Relaxed structures from a DFT study of the aqueous equilibrium [Y(H2O)8]³⁺ + C5H7O2⁻ ⇌ [Y(C5H7O2)(H2O)6]²⁺ + 2 H2O; ligand, in any protonation state: acetylacetonate

They can include metastable forms and fragments. Learned potentials proposed many of the starting structures.

A dissolved species (5 C, 19 H, 8 O and 1 Y atoms, charge +2, singlet), relaxed in B3LYP-D4 in a continuum of water:
33
pbc="F F F"
Y 0.366 -1.052 0.083
C -0.275 2.951 2.306
C -0.325 2.012 1.13
O 0.076 0.816 1.344
C -0.801 2.475 -0.111
C -0.922 1.684 -1.27
C -1.483 2.291 -2.529
O -0.588 0.453 -1.337
H -0.889 2.539 3.124
H 0.761 3.01 2.679
H -0.631 3.959 2.057
H -1.12 3.515 -0.173
H -0.747 2.183 -3.342
H -1.742 3.35 -2.409
H -2.382 1.728 -2.831
O 0.906 -2.046 -2.071
O 2.308 -1.325 1.508
O -0.629 -1.743 2.198
O 0.647 -3.475 0.336
O 2.234 0.24 -0.771
O -1.816 -1.918 -0.486
H 0.309 -2.742 -2.389
H 0.994 -1.424 -2.811
H 2.199 -1.92 2.267
H 2.7 -0.513 1.868
H -0.911 -0.979 2.727
H -1.391 -2.343 2.176
H 0.82 -3.809 1.231
H 1.304 -3.908 -0.232
H 3.09 -0.199 -0.9
H 2.059 0.723 -1.595
H -1.964 -2.874 -0.416
H -2.157 -1.661 -1.358

A dissolved species (5 C, 21 H, 9 O and 1 Y atoms, charge +2, singlet), relaxed in B3LYP-D4 in a continuum of water:
36
pbc="F F F"
Y 0.762 -0.202 0.694
C -0.239 1.403 -3.581
C -0.542 0.809 -2.229
O 0.462 0.555 -1.485
C -1.882 0.565 -1.864
C -2.285 -0.043 -0.661
C -3.749 -0.294 -0.408
O -1.482 -0.419 0.26
H -1.145 1.605 -4.166
H 0.41 0.71 -4.141
H 0.327 2.339 -3.447
H -2.658 0.833 -2.579
H -4.048 0.221 0.52
H -3.909 -1.372 -0.245
H -4.385 0.047 -1.235
O 0.042 2.142 0.77
O 2.456 -1.563 1.844
O 2.852 0.667 -0.257
O -0.099 -2.489 1.308
O -0.372 0.015 2.869
O 2.124 1.096 2.377
O 1.454 -1.952 -0.893
H -0.158 2.498 1.65
H -0.727 2.361 0.221
H 3.17 -1.03 2.228
H 2.889 -2.278 1.352
H 2.736 0.744 -1.218
H 3.666 0.157 -0.125
H -1.068 -2.424 1.312
H 0.146 -2.804 2.192
H -1.284 -0.316 2.834
H 0.039 -0.447 3.618
H 2.68 1.768 1.95
H 1.62 1.574 3.054
H 0.963 -2.771 -0.714
H 1.232 -1.703 -1.804

A dissolved species (5 C, 17 H, 7 O and 1 Y atoms, charge +2, singlet), relaxed in B3LYP-D4 in a continuum of water:
30
pbc="F F F"
Y -1.075 0.45 -0.126
C 2.915 0.457 2.162
C 1.952 0.034 1.087
O 0.798 0.591 1.108
C 2.345 -0.924 0.134
C 1.532 -1.39 -0.915
C 2.064 -2.421 -1.873
O 0.333 -0.989 -1.122
H 3.07 1.547 2.099
H 3.883 -0.054 2.086
H 2.468 0.252 3.149
H 3.352 -1.333 0.214
H 3.094 -2.719 -1.641
H 1.411 -3.309 -1.847
H 2.02 -2.018 -2.898
O -1.868 0.926 2.09
O -3.399 1.093 -0.401
O -1.421 0.803 -2.457
O -0.611 2.783 -0.29
O -2.027 -1.651 0.444
H -1.278 0.693 2.825
H -2.758 0.657 2.367
H -4.007 1.075 0.356
H -3.898 0.727 -1.148
H -1.852 1.609 -2.785
H -0.678 0.63 -3.058
H -0.273 3.248 0.492
H -1.271 3.374 -0.688
H -1.884 -2.417 -0.135
H -2.939 -1.723 0.77

A dissolved species (5 C, 19 H, 8 O and 1 Y atoms, charge +2, singlet), relaxed in B3LYP-D4 in a continuum of water:
33
pbc="F F F"
Y -1.13 -0.005 0.181
C 2.396 -1.265 -2.557
C 1.752 -0.686 -1.325
O 0.479 -0.77 -1.26
C 2.558 -0.102 -0.328
C 2.073 0.431 0.879
C 3.037 0.993 1.889
O 0.833 0.471 1.198
H 3.488 -1.152 -2.556
H 2.14 -2.335 -2.63
H 1.977 -0.772 -3.45
H 3.635 -0.086 -0.493
H 2.782 2.048 2.084
H 4.081 0.925 1.559
H 2.919 0.452 2.843
O -1.643 -0.721 2.448
O -0.83 1.927 -1.233
O -3.548 0.198 0.346
O -1.282 -2.411 0.32
O -1.559 1.985 1.546
O -2.167 -0.564 -1.963
H -1.122 -1.451 2.817
H -1.598 -0.008 3.105
H -0.396 1.768 -2.086
H -0.374 2.69 -0.843
H -3.92 0.556 1.168
H -4.04 0.626 -0.373
H -1.1 -2.902 -0.497
H -2.082 -2.811 0.698
H -0.762 2.469 1.816
H -2.162 2.654 1.185
H -2.933 -1.16 -1.96
H -1.502 -0.992 -2.527

A dissolved species (5 C, 21 H, 9 O and 1 Y atoms, charge +2, singlet), relaxed in B3LYP-D4 in a continuum of water:
36
pbc="F F F"
Y 0.751 -0.203 0.712
C -0.208 1.437 -3.564
C -0.522 0.825 -2.223
O 0.475 0.57 -1.471
C -1.864 0.568 -1.875
C -2.276 -0.058 -0.684
C -3.741 -0.32 -0.451
O -1.48 -0.441 0.24
H -1.109 1.638 -4.158
H 0.454 0.756 -4.125
H 0.348 2.376 -3.413
H -2.634 0.84 -2.596
H -4.052 0.178 0.482
H -3.896 -1.402 -0.305
H -4.37 0.03 -1.278
O 0.031 2.142 0.776
O 2.461 -1.564 1.839
O 2.849 0.671 -0.235
O -0.097 -2.491 1.339
O -0.418 0.02 2.865
O 2.094 1.09 2.406
O 1.432 -1.949 -0.885
H -0.184 2.502 1.651
H -0.729 2.361 0.214
H 3.206 -1.058 2.199
H 2.852 -2.307 1.353
H 2.67 0.802 -1.182
H 3.635 0.105 -0.188
H -1.065 -2.439 1.296
H 0.111 -2.779 2.241
H -1.28 -0.424 2.872
H 0.049 -0.318 3.647
H 2.742 1.662 1.965
H 1.614 1.672 3.016
H 0.971 -2.78 -0.686
H 1.18 -1.715 -1.792

A dissolved species with 12 outer waters (5 C, 43 H, 20 O and 1 Y atoms, charge +2, singlet), relaxed in B3LYP-D4 in a continuum of water:
69
pbc="F F F"
Y 0.016 -0.398 -0.123
C 3.855 -2.394 -1.9
C 3.08 -1.485 -0.986
O 1.879 -1.206 -1.335
C 3.695 -0.977 0.172
C 3.126 -0.006 1.014
C 3.936 0.563 2.147
O 1.941 0.46 0.867
H 4.857 -2.621 -1.516
H 3.293 -3.332 -2.044
H 3.946 -1.919 -2.891
H 4.715 -1.295 0.383
H 4.076 1.645 1.986
H 4.918 0.084 2.243
H 3.373 0.448 3.087
O -0.239 -1.001 2.185
O 0.101 1.237 -1.796
O -2.404 -0.617 0.293
O 0.229 -2.865 0.141
O -0.725 1.619 0.895
O -1.13 -1.4 -2.087
H 0.438 -1.622 2.535
H -0.414 -0.323 2.879
H 0.18 1.089 -2.772
H 0.37 2.172 -1.608
H -2.7 -0.254 1.159
H -2.985 -0.167 -0.37
H 0.697 -3.211 -0.635
H -0.687 -3.237 0.084
H -0.058 2.323 1.03
H -1.582 2.058 0.685
H -1.624 -2.192 -1.799
H -0.475 -1.71 -2.763
O 0.101 0.736 -4.481
H -0.873 0.635 -4.458
H 0.438 -0.184 -4.418
O -2.392 -3.28 -0.308
H -3.076 -3.907 -0.032
H -2.634 -2.402 0.069
O -3.225 2.613 0.459
H -3.452 3.544 0.317
H -3.572 2.11 -0.317
O -3.324 0.804 2.519
H -3.452 1.573 1.917
H -4.19 0.621 2.912
O 0.566 3.179 3.981
H 0.018 3.95 4.192
H -0.052 2.41 3.999
O 0.932 -1.823 -3.749
H 1.442 -1.67 -2.908
H 1.239 -2.665 -4.116
O 0.81 3.791 -1.169
H 1.114 3.696 -0.238
H 1.58 4.121 -1.658
O 1.544 3.133 1.415
H 1.249 3.231 2.354
H 1.828 2.193 1.327
O -1.026 0.915 3.997
H -1.914 0.952 3.561
H -1.191 0.586 4.894
O -2.62 0.226 -3.73
H -2.145 -0.439 -3.173
H -3.143 -0.292 -4.361
O -3.989 0.823 -1.438
H -3.601 0.702 -2.34
H -4.92 0.563 -1.508
O 1.633 -2.994 2.543
H 1.222 -3.188 1.673
H 1.376 -3.733 3.115

A dissolved species with 12 outer waters (5 C, 45 H, 21 O and 1 Y atoms, charge +2, singlet), relaxed in B3LYP-D4 in a continuum of water:
72
pbc="F F F"
Y -0.473 0.073 0.543
C -1.512 2.09 -3.597
C -1.788 1.386 -2.293
O -0.823 1.316 -1.46
C -3.08 0.867 -2.065
C -3.528 0.291 -0.866
C -4.968 -0.125 -0.734
O -2.788 0.102 0.163
H -2.371 2.055 -4.278
H -0.636 1.632 -4.083
H -1.255 3.142 -3.395
H -3.809 0.98 -2.866
H -5.436 0.442 0.087
H -5.012 -1.191 -0.454
H -5.54 0.036 -1.656
O -1.343 2.364 1.055
O 1.04 -1.606 1.567
O 1.542 0.214 -0.681
O -1.716 -2.159 1.185
O -1.098 0.159 2.94
O 1.27 1.457 1.717
O -0.635 -1.486 -1.345
H -1.192 2.701 1.961
H -2.3 2.396 0.911
H 1.859 -1.22 1.956
H 1.357 -2.328 0.967
H 1.533 -0.163 -1.586
H 2.459 0.109 -0.352
H -2.643 -1.889 1.087
H -1.598 -2.397 2.125
H -2.089 0.208 2.982
H -0.864 -0.672 3.41
H 1.865 2.008 1.148
H 0.917 2.048 2.414
H -0.664 -2.453 -1.184
H 0.017 -1.355 -2.067
O -0.455 -2.399 3.682
H -0.105 -2.88 4.446
H 0.281 -2.309 3.031
O 2.172 1.378 -4.25
H 3.13 1.477 -4.356
H 1.934 1.968 -3.494
O -0.758 -4.112 -0.472
H -1.349 -4.793 -0.827
H -1.255 -3.634 0.231
O -3.783 0.332 2.683
H -4.279 -0.45 2.966
H -3.588 0.185 1.724
O 3.03 2.773 0.08
H 3.352 3.655 0.319
H 2.464 2.898 -0.724
O -0.32 2.669 3.617
H -0.627 1.742 3.735
H -0.297 3.082 4.493
O 1.898 -3.608 -0.08
H 1.003 -3.953 -0.309
H 2.339 -4.326 0.4
O 1.48 -1.041 -3.142
H 1.757 -0.227 -3.63
H 2.309 -1.471 -2.825
O 4.211 0.182 0.06
H 4.078 -0.039 1.007
H 4.067 1.151 0.021
O 3.629 -2.126 -1.734
H 3.043 -2.67 -1.162
H 3.882 -1.366 -1.176
O 1.343 2.872 -2.066
H 0.976 3.731 -2.327
H 0.56 2.314 -1.814
O 3.184 -0.258 2.603
H 3.443 -0.277 3.536
H 2.554 0.495 2.496
